Relaxed point defects in As3P2In5 (Imm2)

Each is one defect in a periodic cell, named by the atoms that it adds and removes. Nearby atoms may have rearranged, and its site needn't be the most stable one. Unless it was free, the lattice is the bulk crystal's, which may come from another functional.

One P vacancy (As15In25P9, charge -3), relaxed in r2SCAN:
49
Lattice="-8.5195 0 6.0282 2.1299 10.6519 3.0141 -4.2597 0 -12.0564" pbc="T T T"
In -4.277 1.995 -10.574
P -6.376 2.085 -9.045
In -6.368 4.261 -7.631
In -2.113 8.484 -7.577
As -8.512 4.246 -6.052
P -4.223 8.562 -6.057
As -8.521 0.002 -6.004
As -4.255 4.322 -6.021
In -4.266 2.142 -4.519
In -8.508 6.451 -4.548
In -4.192 6.521 -4.497
In -4.225 10.639 -4.534
In -8.509 2.134 -4.438
P -2.151 2.169 -3.057
As -10.748 6.378 -3.149
P -10.675 2.054 -3.014
P -6.384 2.101 -2.978
As -6.375 6.387 -2.991
As -2.151 10.548 -2.899
As -2.123 6.551 -2.827
In -10.664 4.23 -1.606
In -6.36 4.197 -1.495
In -2.115 4.223 -1.535
In -6.432 8.514 -1.416
In -1.91 8.584 -0.892
As 0.01 4.174 0.016
As -8.535 4.304 0.006
P -8.572 8.537 0.018
As -4.251 4.297 0.073
P -4.357 8.551 0.063
In -0.009 10.33 0.801
In 0.021 6.741 0.92
In -8.548 2.125 1.515
In -4.214 2.057 1.494
In -8.548 6.47 1.576
In -4.319 6.513 1.626
In -8.537 10.633 1.554
In -4.282 10.632 1.569
As 1.999 10.563 2.838
P -6.367 2.064 2.95
As -2 6.412 2.889
As -1.963 10.617 2.858
As -6.416 10.535 3.135
As -6.455 6.504 3.2
In -6.419 4.159 4.451
In -2.07 8.516 4.486
In -6.614 8.561 5.14
P -4.131 8.533 6.021
In -4.261 10.625 7.503

One P vacancy (As15In25P9, charge +1), relaxed in r2SCAN:
49
Lattice="-8.5195 0 6.0282 2.1299 10.6519 3.0141 -4.2597 0 -12.0564" pbc="T T T"
In -4.274 2.232 -10.517
P -6.367 2.089 -9.023
In -6.339 4.208 -7.583
In -2.119 8.531 -7.496
As -8.507 0.002 -6.005
As -4.24 4.237 -5.99
As -8.485 4.273 -6.04
P -4.239 8.535 -6.01
In -8.509 2.143 -4.469
In -8.549 6.429 -4.516
In -4.29 6.443 -4.542
In -4.253 10.625 -4.543
In -4.248 2.108 -4.419
As -10.745 6.466 -3.087
P -2.129 1.953 -2.957
P -10.66 2.115 -3.038
P -6.399 2.097 -2.995
As -2.132 6.288 -2.986
As -6.409 6.376 -2.983
As -2.111 10.613 -2.955
In -10.67 0.004 -1.561
In -10.695 4.242 -1.603
In -6.373 0.002 -1.517
In -2.107 4.075 -1.473
In -6.396 4.175 -1.51
In -2.31 8.426 -1.51
In -6.4 8.509 -1.46
As -8.546 0.037 0.017
As -0.004 0.026 -0.005
As -4.268 4.238 0.03
As -8.562 4.27 -0.017
As 0.02 4.429 0.025
P -8.516 8.559 -0.009
P -4.299 8.529 0.061
In -0.044 6.96 1.232
In -8.557 6.463 1.447
In 0.009 10.384 1.445
In -4.248 6.425 1.532
In -4.222 2.118 1.578
In -8.544 2.163 1.591
P -6.381 2.098 2.998
As -6.441 6.343 3.022
As -2.069 6.411 2.978
As -2.107 10.609 3.026
In -6.106 8.506 4.417
In -6.378 0.023 4.505
In -6.379 4.159 4.522
In -2.111 8.482 4.584
P -4.216 8.544 6.085

One P vacancy (As15In25P9, charge -1), relaxed in r2SCAN:
49
Lattice="-8.5195 0 6.0282 2.1299 10.6519 3.0141 -4.2597 0 -12.0564" pbc="T T T"
In -4.267 2.127 -10.484
P -6.367 2.016 -8.992
In -10.556 0.049 -7.563
In -6.403 4.146 -7.552
In -2.12 8.498 -7.55
As -12.705 0.018 -6.044
As -8.451 0.013 -5.984
As -4.259 4.227 -6.022
As -8.543 4.262 -6.015
P -4.233 8.54 -6.039
In -4.326 6.446 -4.564
In -8.591 6.508 -4.59
In -4.225 2.05 -4.496
In -4.143 10.557 -4.458
In -8.509 2.141 -4.422
As -10.881 6.5 -3.246
P -10.659 2.102 -2.99
P -6.354 2.116 -3.008
P -2.105 2.078 -3.047
As -2.204 6.328 -2.997
As -6.46 6.396 -3.014
As -2.038 10.395 -2.792
In -10.719 4.312 -1.661
In -2.154 4.125 -1.521
In -6.359 4.2 -1.519
In -6.406 8.512 -1.438
In -2.007 8.144 -1.068
As -8.555 4.369 -0.064
As -8.45 0.045 -0.03
As -0.007 4.223 -0.017
P -8.544 8.556 -0.002
As -4.274 4.297 0.097
P -4.317 8.5 0.063
In 0.384 10.403 1.05
In -0.395 6.658 1.084
In -4.173 2.036 1.479
In -8.527 2.215 1.472
In -8.554 6.49 1.532
In -8.523 10.643 1.53
In -4.149 10.639 1.475
In -4.418 6.51 1.685
As -1.851 10.571 2.794
P -6.347 2.119 2.922
As -2.185 6.355 3.063
As -6.558 6.59 3.269
In -6.399 4.206 4.45
In -2.086 8.553 4.512
In -6.545 8.875 4.921
P -4.186 8.621 6.012

One P vacancy (As15In25P9, charge -2, atomic moments summing to 0.6 μB), relaxed in r2SCAN:
49
Lattice="-8.5195 0 6.0282 2.1299 10.6519 3.0141 -4.2597 0 -12.0564" pbc="T T T"
In -4.264 2.139 -10.509
P -6.386 2.04 -9.031
In -6.408 4.164 -7.578
In -10.576 0.025 -7.549
In -2.115 8.49 -7.543
P -4.242 8.537 -6.051
As -8.459 0.007 -5.989
As -4.26 4.232 -6.038
As -8.542 4.259 -6.021
In -4.303 6.443 -4.567
In -8.587 6.491 -4.567
In -4.226 2.067 -4.502
In -4.163 10.59 -4.505
In -8.509 2.139 -4.432
As -10.836 6.448 -3.18
P -2.118 2.045 -3.017
P -10.658 2.104 -2.997
P -6.358 2.109 -3.007
As -6.443 6.387 -3.015
As -2.211 6.356 -2.97
As -2.08 10.458 -2.86
In -10.668 4.287 -1.618
In -10.663 -0.001 -1.496
In -2.139 4.135 -1.522
In -6.366 4.195 -1.515
In -6.423 8.505 -1.431
In -1.949 8.283 -1.082
As -8.467 0.026 -0.018
As -8.529 4.339 -0.008
As -0.007 4.283 0.014
P -8.555 8.547 0.014
P -4.33 8.501 0.036
As -4.275 4.3 0.085
In 0.336 10.296 1.025
In -0.263 6.808 1.097
In -4.192 2.041 1.46
In -8.534 2.179 1.512
In -4.176 10.62 1.467
In -8.572 6.484 1.555
In -4.402 6.525 1.671
As -1.878 10.556 2.796
P -6.345 2.099 2.94
As -2.149 6.356 3.016
As -6.544 6.574 3.263
In -6.418 4.195 4.465
In -2.097 8.524 4.506
In -6.554 8.837 4.934
As -8.487 0.003 6.003
P -4.184 8.598 6.02

One As vacancy (As14In25P10, charge +3), relaxed in r2SCAN:
49
Lattice="-8.5195 0 6.0282 2.1299 10.6519 3.0141 -4.2597 0 -12.0564" pbc="T T T"
In -4.262 1.696 -10.207
P -6.435 2.094 -9.012
In -10.595 0.011 -7.561
In -6.336 4.169 -7.514
In -2.11 8.49 -7.474
P -4.252 8.553 -6.059
As -8.505 4.256 -5.978
As -4.248 4.265 -5.971
In -8.481 6.492 -4.568
In -4.271 6.496 -4.56
In -8.502 2.086 -4.47
In -4.298 2.084 -4.495
In -4.277 10.606 -4.535
P -2.129 2.093 -3.061
P -10.613 2.096 -2.988
P -6.394 2.1 -3.017
As -10.605 6.35 -3.011
As -6.383 6.384 -3.007
As -2.106 6.453 -3.025
As -6.386 10.633 -2.993
As -2.133 10.631 -3.026
In -2.535 4.218 -1.832
In -6.42 0.006 -1.552
In -6.398 4.182 -1.562
In -2.178 0.049 -1.535
In -10.691 4.171 -1.509
In -6.406 8.494 -1.459
In -2.169 8.541 -1.428
As -8.514 0.002 0.026
As -8.522 4.266 -0.032
P -8.518 8.554 -0.009
P -4.287 8.575 -0.013
P -0.008 8.604 -0.03
As -4.278 4.261 0.055
In -8.523 6.438 1.415
In -4.266 6.517 1.445
In -4.25 2.056 1.514
In -8.524 2.162 1.513
In -8.497 10.614 1.506
In -0.008 6.89 1.781
P -6.401 2.073 2.974
As -2.179 6.353 3.041
As -6.419 6.459 3.002
As -2.16 10.605 3.001
In -5.962 4.212 4.17
In -2.135 8.51 4.598
In -6.355 8.55 4.61
P -4.249 8.571 6.037
As -6.39 10.621 8.986

One As vacancy (As14In25P10, charge -3), relaxed in r2SCAN:
49
Lattice="-8.5195 0 6.0282 2.1299 10.6519 3.0141 -4.2597 0 -12.0564" pbc="T T T"
In -4.521 2.714 -10.707
P -6.469 2.107 -8.99
In -6.533 4.224 -7.552
In -2.128 8.654 -7.484
As -8.744 4.309 -6.077
As -8.564 0.024 -5.992
As -4.304 4.264 -6.048
P -4.278 8.539 -6.018
In -4.288 2.115 -4.498
In -8.598 2.212 -4.464
In -8.526 6.44 -4.529
In -4.175 6.431 -4.526
In -4.305 10.644 -4.546
P -2.162 1.965 -3.083
P -10.788 2.187 -3.101
P -6.424 2.11 -3.028
As -6.354 6.393 -3.012
As -2.144 10.599 -3.018
As -2.081 6.2 -2.916
As -10.621 6.473 -2.934
In -10.666 0.105 -1.585
In -10.615 4.215 -1.546
In -6.292 4.191 -1.509
In -2.049 8.422 -1.478
In -6.389 8.524 -1.439
In -1.56 3.852 -1.35
As -4.06 4.209 -0.073
As -8.512 0.011 -0.022
As -4.254 0.025 0.031
As -8.471 4.265 0.022
P -4.216 8.531 -0.031
P -8.52 8.595 0.018
As -0.019 0.178 0.051
P 0.026 8.345 0.068
In 0.302 5.877 1.228
In -4.161 6.394 1.434
In -8.524 6.493 1.5
In 0.031 10.529 1.451
In -4.23 10.629 1.454
In -8.502 2.105 1.58
In -4.346 2.2 1.647
As -1.964 6.327 2.903
As -6.328 6.406 2.957
P -6.467 2.242 3.14
In -6.439 0.033 4.473
In -2.121 8.458 4.505
In -6.413 8.505 4.554
In -7.025 4.469 4.711
P -4.25 8.551 6.011

One As vacancy (As14In25P10, charge +1), relaxed in r2SCAN:
49
Lattice="-8.5195 0 6.0282 2.1299 10.6519 3.0141 -4.2597 0 -12.0564" pbc="T T T"
In -4.27 1.808 -10.313
P -6.444 2.103 -9.034
In -6.494 4.19 -7.542
In -2.142 8.503 -7.495
As -8.746 4.271 -6.089
As -8.527 0.017 -6.03
As -4.244 0.018 -5.991
As -4.308 4.262 -6.026
P -4.241 8.538 -6.019
In -8.484 6.439 -4.608
In -8.504 2.174 -4.508
In -4.24 6.431 -4.537
In -4.247 10.635 -4.523
In -4.237 2.164 -4.432
P -10.62 2.117 -3.012
P -6.388 2.115 -3.031
P -2.082 2.152 -2.993
As -2.095 6.335 -2.988
As -10.608 6.353 -3.035
As -6.381 6.384 -3.021
In -2.182 0.033 -1.56
In -10.655 4.186 -1.505
In -6.289 4.188 -1.544
In -6.395 8.521 -1.478
In -2.161 8.485 -1.483
In -1.674 4.194 -1.43
As -4.047 4.262 -0.056
P -0.006 8.573 -0.052
As -8.519 0 -0.023
As -4.29 0.024 0.016
As -8.467 4.275 -0.02
P -4.281 8.534 -0.01
P -8.53 8.554 -0.041
In -4.29 6.413 1.45
In -4.268 10.641 1.437
In -8.526 2.121 1.525
In -8.509 6.482 1.464
In -8.529 10.623 1.47
In -4.314 2.198 1.557
In 0.011 6.657 1.583
P -6.447 2.169 3.031
As -6.411 6.343 3.04
As -2.15 6.366 3.001
In -6.342 0.022 4.411
In -6.37 8.512 4.522
In -6.892 4.214 4.62
In -2.097 8.535 4.564
P -4.244 8.547 5.988
As -6.383 10.61 8.96

One As vacancy (As14In25P10, charge -1), relaxed in r2SCAN:
49
Lattice="-8.5195 0 6.0282 2.1299 10.6519 3.0141 -4.2597 0 -12.0564" pbc="T T T"
In -4.27 1.587 -10.37
P -6.436 2.078 -8.981
In -6.409 4.215 -7.557
In -2.159 9.143 -7.373
As -8.9 0.026 -6.056
As -8.538 4.28 -5.982
As -4.269 4.29 -6.016
P -4.3 8.573 -5.964
In -8.541 6.522 -4.551
In -8.577 2.108 -4.451
In -4.248 2.114 -4.493
In -4.254 6.463 -4.517
In -4.509 10.648 -4.477
P -2.093 2.067 -3.073
P -6.388 2.089 -3.044
As -2.113 6.345 -2.971
As -6.403 6.438 -2.993
As -10.656 6.733 -2.958
As -2.209 10.643 -3.029
P -10.666 2.19 -2.947
In -6.38 4.202 -1.579
In -10.681 4.413 -1.587
In -10.597 0.068 -1.475
In -2.053 4.11 -1.522
In -2.114 8.516 -1.459
In -6.443 8.587 -1.438
As -8.529 4.324 -0.06
As -8.403 0.004 0.009
As -4.242 4.218 -0.036
P 0.047 8.444 -0.047
P -4.259 8.559 -0.017
As 0.02 3.94 0.129
P -8.522 8.622 0.065
In -4.255 6.415 1.428
In 0.581 10.591 1.36
In -4.224 2.06 1.518
In -8.497 2.199 1.494
In 0.049 6.331 1.461
In -8.534 6.483 1.465
In -4.09 10.646 1.472
P -6.38 2.101 2.95
As -1.793 10.634 2.903
As -6.387 6.314 2.985
As -2.125 6.387 2.989
In -6.968 0.005 4.379
In -6.411 4.124 4.513
In -6.362 8.441 4.506
In -2.079 8.557 4.534
P -4.245 8.559 5.952

One As vacancy (As14In25P10, charge +2, atomic moments summing to 0.4 μB), relaxed in r2SCAN:
49
Lattice="-8.5195 0 6.0282 2.1299 10.6519 3.0141 -4.2597 0 -12.0564" pbc="T T T"
In -4.269 1.882 -10.351
P -6.428 2.106 -9.031
In -6.388 4.181 -7.54
In -2.138 8.514 -7.49
As -4.252 0.007 -6.015
As -8.546 4.263 -5.998
As -4.264 4.261 -6.001
P -4.246 8.545 -6.032
In -8.49 6.479 -4.562
In -8.502 2.112 -4.473
In -4.268 2.129 -4.459
In -4.265 6.457 -4.548
In -4.247 10.631 -4.543
P -10.629 2.121 -3.014
P -6.391 2.103 -3.015
P -2.116 2.096 -3.013
As -10.624 6.361 -3.026
As -6.383 6.39 -3.003
As -2.111 6.404 -3.002
As -6.381 10.649 -3.009
In -6.368 4.186 -1.559
In -2.209 4.196 -1.608
In -6.405 -0.001 -1.549
In -2.174 0.003 -1.534
In -10.661 4.188 -1.515
In -6.393 8.512 -1.458
In -2.16 8.525 -1.45
As -8.529 0.01 -0.006
As -8.501 4.269 -0.015
As -4.238 4.263 0.033
P -8.53 8.554 -0.03
P -4.278 8.558 -0.002
P -0.012 8.565 -0.031
In -8.534 6.46 1.438
In -8.54 2.141 1.527
In -4.276 6.475 1.467
In -8.529 10.63 1.467
In -4.278 2.115 1.553
In -0.006 6.644 1.598
P -6.428 2.088 2.998
As -6.428 6.435 3.016
As -2.158 6.357 3.018
As -2.156 10.639 3.027
In -6.249 4.208 4.352
In -2.107 8.514 4.578
In -6.375 8.551 4.582
P -4.245 8.549 6.008
In -4.211 10.642 7.481
As -6.384 10.63 8.978

One As vacancy (As14In25P10, charge -2, atomic moments summing to 0.6 μB), relaxed in r2SCAN:
49
Lattice="-8.5195 0 6.0282 2.1299 10.6519 3.0141 -4.2597 0 -12.0564" pbc="T T T"
In -4.146 1.569 -10.529
P -6.354 2.066 -9.052
In -6.389 4.181 -7.589
In -2.285 9.127 -7.563
In -6.594 0.015 -7.52
As -8.829 0.04 -6.054
As -4.325 0.004 -6.043
As -8.521 4.275 -6.009
As -4.268 4.276 -6.009
P -4.316 8.569 -5.966
In -8.555 6.508 -4.554
In -4.212 2.112 -4.462
In -4.276 6.465 -4.525
In -8.552 2.117 -4.444
P -2.08 1.995 -3.005
P -6.37 2.099 -3.031
As -2.123 6.347 -2.992
As -6.418 6.431 -2.982
As -10.666 6.646 -2.962
P -10.631 2.177 -2.942
In -6.383 4.202 -1.552
In -10.665 4.361 -1.575
In -10.61 0.032 -1.513
In -6.248 0.001 -1.528
In -2.044 4.107 -1.546
In -2.129 8.517 -1.471
In -6.457 8.592 -1.433
P 0.017 8.444 -0.055
As -4.223 4.235 -0.035
As -8.526 4.313 -0.021
P -8.603 8.625 -0.02
P -4.269 8.561 -0.013
As 0.023 3.993 0.106
In 0.043 6.339 1.444
In -4.239 6.427 1.444
In -8.538 6.523 1.442
In -4.201 2.076 1.525
In -8.509 2.177 1.526
In 0.586 10.479 1.507
P -6.361 2.12 2.945
As -1.854 10.627 2.929
As -6.387 6.356 2.981
As -2.118 6.402 3.013
As -6.304 10.649 3.023
In -6.979 0.117 4.509
In -6.413 4.155 4.494
In -6.359 8.463 4.542
In -2.133 8.568 4.588
P -4.279 8.616 6.036

One As vacancy (As14In25P10, charge -4, atomic moments summing to 0.6 μB), relaxed in r2SCAN:
49
Lattice="-8.5195 0 6.0282 2.1299 10.6519 3.0141 -4.2597 0 -12.0564" pbc="T T T"
In -4.403 2.715 -10.786
P -6.407 2.131 -9.046
In -6.423 0.031 -7.59
In -6.505 4.227 -7.57
In -2.125 8.59 -7.514
As -8.684 4.285 -6.069
As -4.29 4.274 -6.052
As -8.55 0.021 -5.998
P -4.276 8.56 -6.029
In -4.243 2.135 -4.487
In -8.564 2.199 -4.452
In -8.554 6.426 -4.524
In -4.19 6.454 -4.535
P -10.746 2.161 -3.087
P -2.142 2.046 -3.037
P -6.393 2.11 -3.024
As -10.699 6.439 -3.002
As -6.375 6.391 -3.015
As -2.142 10.629 -3.027
As -2.107 6.235 -2.923
In -10.647 0.084 -1.581
In -10.62 4.221 -1.567
In -6.322 4.194 -1.495
In -2.063 8.453 -1.49
In -6.386 8.523 -1.44
In -1.555 3.97 -1.25
As -4.11 4.239 -0.06
As -4.235 0.02 0.014
As -8.501 4.262 0.03
P 0.011 8.402 0.042
P -4.225 8.532 -0.022
P -8.521 8.574 0.018
As -0.026 0.14 0.063
In 0.139 5.875 1.133
In 0.047 10.564 1.423
In -4.218 6.402 1.477
In -8.521 6.485 1.525
In -4.223 10.634 1.46
In -8.505 2.099 1.59
In -4.311 2.187 1.615
As -2.017 6.371 2.938
As -6.358 6.341 3.025
As -6.373 10.644 3.005
P -6.422 2.185 3.093
In -6.449 0.024 4.489
In -2.142 8.477 4.531
In -6.416 8.483 4.563
In -6.99 4.3 4.785
P -4.262 8.547 6.034

One In vacancy (As15In24P10, charge -3), loosely relaxed in r2SCAN:
49
Lattice="-8.5195 0 6.0282 2.1299 10.6519 3.0141 -4.2597 0 -12.0564" pbc="T T T"
In -4.258 2.223 -10.598
P -6.376 2.132 -9.046
As -2.138 10.646 -9.028
In -6.412 4.332 -7.654
In -6.375 0.006 -7.599
In -2.134 8.397 -7.576
As -4.263 4.271 -6.057
P -4.263 8.554 -6.053
As -8.524 4.285 -6.045
In -4.255 6.46 -4.564
In -8.519 2.154 -4.486
In -4.239 2.155 -4.485
In -8.681 6.455 -4.48
As -11.008 6.411 -3.243
P -10.656 2.133 -3.034
P -6.383 2.103 -3.017
P -2.122 2.095 -3.002
As -6.428 6.391 -3.033
As -2.13 6.376 -2.99
As -6.389 10.648 -3.017
As -2.125 10.632 -2.989
In -10.659 0.022 -1.568
In -10.65 4.335 -1.647
In -6.369 4.204 -1.526
In -1.994 4.165 -1.456
In -6.372 8.502 -1.443
In -2.011 8.497 -1.369
As -8.538 4.272 -0.016
As -4.232 4.278 0.007
P -8.536 8.547 -0.022
P -4.24 8.527 0.005
As 0.007 4.53 0.203
P 0 8.325 0.189
In 0.011 10.55 1.402
In -8.527 2.121 1.542
In -8.495 6.462 1.496
In -4.24 10.632 1.48
In -4.247 2.132 1.554
In -4.131 6.453 1.587
As -1.799 6.402 2.804
P -6.395 2.108 3.012
As -6.359 6.379 3.04
As -6.4 10.618 3.02
As -2.112 10.632 3.034
In -2.148 8.377 4.503
In -6.507 4.175 4.572
In -6.501 8.493 4.661
P -4.267 8.521 6.006
In -4.279 10.624 7.478

One In vacancy (As15In24P10, charge -2, atomic moments summing to 0.6 μB), relaxed in r2SCAN:
49
Lattice="-8.5195 0 6.0282 2.1299 10.6519 3.0141 -4.2597 0 -12.0564" pbc="T T T"
In -4.252 2.222 -10.607
P -6.358 2.13 -9.054
In -6.401 4.322 -7.656
In -6.382 0.013 -7.593
In -2.176 8.449 -7.557
As -8.524 4.267 -6.061
As -8.523 0 -6.027
As -4.263 4.262 -6.047
P -4.284 8.55 -6.045
In -4.26 6.455 -4.564
In -4.231 2.146 -4.474
In -8.521 2.155 -4.477
In -8.66 6.446 -4.544
As -10.924 6.388 -3.179
P -10.666 2.113 -3.034
P -6.375 2.1 -3.017
P -2.117 2.113 -2.988
As -6.432 6.392 -3.028
As -2.13 6.392 -2.966
As -2.13 10.636 -2.996
In -10.662 0.009 -1.566
In -10.659 4.279 -1.624
In -6.364 4.2 -1.533
In -2.003 4.188 -1.455
In -6.382 8.509 -1.441
In -2.01 8.518 -1.362
As -8.523 4.275 -0.013
As -4.219 4.286 0.019
P -8.549 8.532 -0.029
P -4.238 8.525 0.002
As 0.03 4.528 0.198
P 0.007 8.331 0.175
In 0.002 10.552 1.381
In -8.535 2.118 1.544
In -8.51 6.46 1.496
In -4.235 10.632 1.481
In -4.237 2.125 1.557
In -4.141 6.464 1.581
As -1.801 6.398 2.826
P -6.392 2.103 2.997
As -6.363 6.382 3.045
As -6.394 10.622 3.008
As -2.101 10.632 3.028
As 2.106 10.648 3.013
In -2.166 8.384 4.499
In -6.512 4.167 4.555
In -6.515 8.508 4.651
P -4.281 8.533 5.997
In -4.283 10.629 7.479

One interstitial P atom (As15In25P11, charge +1), loosely relaxed in r2SCAN:
51
Lattice="-8.5195 0 6.0282 2.1299 10.6519 3.0141 -4.2597 0 -12.0564" pbc="T T T"
In -4.205 2.309 -10.506
P -6.339 2.14 -9.085
In -10.444 0.088 -7.612
In -6.395 4.173 -7.534
In -2.935 7.907 -7.439
P -1.573 9.86 -6.84
As -8.323 0.112 -6.092
As -12.531 0.133 -5.989
As -4.273 4.204 -5.977
As -8.524 4.364 -6.004
P -4.749 8.407 -5.837
In -4.055 10.632 -4.707
In -8.486 2.2 -4.481
In -8.504 6.547 -4.508
In -4.235 2.065 -4.428
In -4.41 6.315 -4.41
As -10.754 6.197 -3.124
P -10.598 2.114 -3.025
P -6.376 2.122 -3.003
As -2.167 6.434 -3.047
As -2.027 10.638 -3.03
P -2.109 2.041 -2.935
As -6.491 6.387 -2.855
In -2.151 4.208 -1.599
In -6.308 0.031 -1.532
In -10.659 4.112 -1.493
In -6.429 4.15 -1.461
In -2.129 8.538 -1.453
In -6.231 8.647 -1.542
In -10.433 0.129 -1.401
As -0.014 4.331 -0.099
As -4.255 4.29 -0.017
P -4.216 8.589 0.017
P -0.041 8.577 0.031
P -8.323 8.799 -0.044
As -8.356 0.087 0.133
As -8.557 4.285 0.056
In -0.132 6.444 1.405
In -4.304 6.476 1.45
In -8.597 6.574 1.365
In -4.218 2.18 1.552
In 0.078 10.587 1.594
In -8.494 2.202 1.677
As -6.466 6.507 2.945
P -6.323 2.213 3.033
As -2.204 6.362 3.023
As -2.084 10.649 3.083
In -6.36 4.326 4.461
In -2.404 8.482 4.545
In -6.479 8.557 4.589
P -4.409 8.611 6.077

One interstitial P atom (As15In25P11, charge +3), relaxed in r2SCAN:
51
Lattice="-8.5195 0 6.0282 2.1299 10.6519 3.0141 -4.2597 0 -12.0564" pbc="T T T"
In -4.298 2.142 -10.496
P -6.396 2.106 -9.044
In -6.395 4.184 -7.6
In -6.393 0.046 -7.546
In -2.313 8.643 -7.498
As -8.52 4.231 -6.068
As -8.544 0.07 -6.047
As -4.325 4.241 -5.985
P -4.341 8.589 -5.988
In -8.533 6.459 -4.739
In -4.19 6.466 -4.622
In -4.232 2.101 -4.463
In -8.508 2.161 -4.455
P -10.667 2.051 -3.065
P -6.374 2.059 -3.049
P -2.123 2.119 -3.019
As -6.485 6.385 -2.953
As -2.121 10.623 -3.025
As -10.577 6.365 -2.935
As -2.201 6.386 -2.932
In -10.658 0.019 -1.541
In -6.342 0.007 -1.535
In -2.136 0.015 -1.545
In -10.757 4.055 -1.509
In -6.254 4.076 -1.538
In -2.095 4.169 -1.504
P -8.539 6.474 -1.499
In -6.208 8.643 -1.482
In -2.088 8.536 -1.428
As -8.502 4.339 -0.069
P -8.524 8.354 -0.143
As -4.242 0.024 0.009
As -0.007 0.051 -0.023
As -4.207 4.254 0.043
As 0.041 4.268 0.02
P -4.19 8.565 0.032
P 0.036 8.582 -0.005
In -0.106 6.482 1.402
In -4.247 6.458 1.465
In -8.541 2.059 1.578
In -4.253 2.122 1.576
In -8.529 6.434 1.682
P -6.405 2.111 2.979
As -2.131 6.402 3.045
As -6.381 10.641 2.959
As -6.341 6.4 3.062
In -6.403 0.013 4.468
In -6.393 4.173 4.469
In -2.149 8.547 4.546
In -6.379 8.543 4.57
P -4.263 8.606 5.991

One interstitial P atom (As15In25P11, charge -1), loosely relaxed in r2SCAN:
51
Lattice="-8.5195 0 6.0282 2.1299 10.6519 3.0141 -4.2597 0 -12.0564" pbc="T T T"
In -4.31 2.22 -10.45
P -6.421 2.135 -8.971
In -6.441 0.032 -7.481
In -6.4 4.239 -7.506
In -2.483 8.82 -7.422
As -4.236 4.273 -6.022
P -4.567 8.621 -5.971
As -4.319 0.138 -5.921
As -8.502 4.295 -5.915
P -1.047 8.811 -5.38
In -4.154 6.485 -4.62
In -8.511 10.61 -4.477
In -8.507 2.155 -4.408
In -4.304 2.215 -4.385
In -8.479 6.502 -4.398
As -1.984 6.421 -3.112
P -2.153 2.14 -2.987
P -10.669 2.282 -3.027
As -6.227 6.341 -3.037
P -6.411 2.109 -2.947
As -10.639 6.587 -2.867
As -6.419 10.647 -2.886
In -2.132 4.283 -1.567
In -2.189 0.038 -1.549
In -10.724 0.259 -1.501
In -6.39 4.199 -1.499
In -10.604 4.326 -1.492
In -2.048 8.538 -1.535
In -6.147 8.454 -1.414
P -8.259 7.538 -0.541
As -0.063 0.152 -0.029
As -8.499 3.97 0.047
As -4.245 4.251 0.029
As -0.034 4.33 0.042
P -4.083 8.541 0.045
P -0.031 8.569 0.032
As -4.28 0.012 0.065
In -8.221 6.119 1.508
In -4.197 6.435 1.495
In -4.232 10.645 1.5
In -8.528 1.907 1.617
In -4.269 2.144 1.617
In 0.07 6.494 1.55
As -6.419 10.518 2.983
P -6.393 2.049 3.079
As -2.104 6.411 3.058
As -6.246 6.281 3.162
In -6.375 4.098 4.621
In -6.474 8.45 4.609
In -2.337 8.518 4.607
P -4.392 8.535 6.097

One interstitial P atom (As15In25P11, charge -3), loosely relaxed in r2SCAN:
51
Lattice="-8.5195 0 6.0282 2.1299 10.6519 3.0141 -4.2597 0 -12.0564" pbc="T T T"
In -4.278 2.133 -10.585
P -6.389 2.202 -9.138
In -6.453 0.132 -7.665
In -2.669 8.57 -7.6
In -6.494 4.18 -7.485
As -4.247 4.217 -6.099
As -4.341 0.049 -6.041
P -4.562 8.588 -5.977
As -8.49 4.496 -5.826
In -8.509 2.136 -4.68
In -4.063 6.433 -4.648
In -4.287 2.136 -4.487
In -8.369 7.473 -3.626
As -1.828 6.373 -3.254
P -6.423 1.988 -3.095
P -10.646 2.067 -3.147
P -2.163 2.133 -3.073
As -6.147 6.18 -3.093
As -6.347 10.602 -3.074
As -10.707 6.41 -3.011
In -10.684 4.123 -1.66
In -2.144 4.297 -1.655
In -10.789 0.027 -1.598
In -2.192 0.05 -1.593
In -6.431 4.034 -1.624
In -2.054 8.442 -1.641
P -8.074 9.194 -1.581
In -6.171 7.675 -0.917
As -0.047 0.029 -0.116
As -8.567 4.165 -0.106
As -4.27 4.28 -0.071
As -0.016 4.264 -0.074
P -3.969 8.452 0.044
P -0.032 8.579 -0.04
P -9.33 8.574 0.158
In -7.956 6.521 1.005
In 0.019 6.451 1.387
In -4.268 10.577 1.407
In -8.561 2.075 1.466
In -4.26 2.17 1.492
In -4.158 6.401 1.568
P -6.417 2.263 2.914
As -6.444 10.555 2.934
As -2.182 10.638 3.022
As -6.308 6.382 3.104
As -2.032 6.361 3.069
In -6.284 0.216 4.391
In -6.255 4.228 4.596
In -6.403 8.497 4.63
In -2.333 8.486 4.592
P -4.346 8.655 6.12

One interstitial P atom (As15In25P11, charge +2, atomic moments summing to 0.5 μB), loosely relaxed in r2SCAN:
51
Lattice="-8.5195 0 6.0282 2.1299 10.6519 3.0141 -4.2597 0 -12.0564" pbc="T T T"
In -4.276 2.161 -10.489
P -6.389 2.105 -9.046
In -6.378 4.18 -7.587
In -6.386 0.049 -7.542
In -2.337 8.657 -7.489
As -8.523 4.191 -6.075
As -8.535 0.052 -6.027
As -4.3 4.244 -5.989
P -4.355 8.589 -5.978
In -8.544 6.412 -4.737
In -4.187 6.466 -4.607
In -8.513 2.145 -4.428
In -4.237 2.109 -4.45
P -10.666 2.104 -3.029
P -6.376 2.064 -3.026
P -2.12 2.096 -3.017
As -10.652 6.374 -2.973
As -6.425 6.353 -2.973
As -2.166 6.375 -2.958
As -2.113 10.631 -3.022
P -8.497 6.911 -1.77
In -6.359 -0.001 -1.519
In -2.145 0.01 -1.544
In -10.639 0.051 -1.539
In -10.68 4.139 -1.478
In -6.355 4.094 -1.492
In -2.121 4.157 -1.521
In -2.074 8.519 -1.451
In -6.15 8.644 -1.459
P -8.525 8.431 -0.079
As -4.248 0.009 0.022
As -0.01 0.058 -0.014
As -8.514 4.234 0.018
As -4.237 4.228 0.027
As 0.019 4.275 0.006
P 0.032 8.578 -0.009
P -4.153 8.539 0.06
In -0.086 6.483 1.411
In -4.26 6.409 1.482
In -8.534 2.086 1.553
In -4.265 2.113 1.59
In -8.529 6.388 1.568
P -6.409 2.058 3
As -6.373 6.366 3.041
As -2.134 6.388 3.04
As -6.383 10.613 2.992
In -6.406 4.145 4.459
In -6.384 8.5 4.56
In -2.161 8.527 4.55
P -4.271 8.565 6.002
In -4.27 10.625 7.5
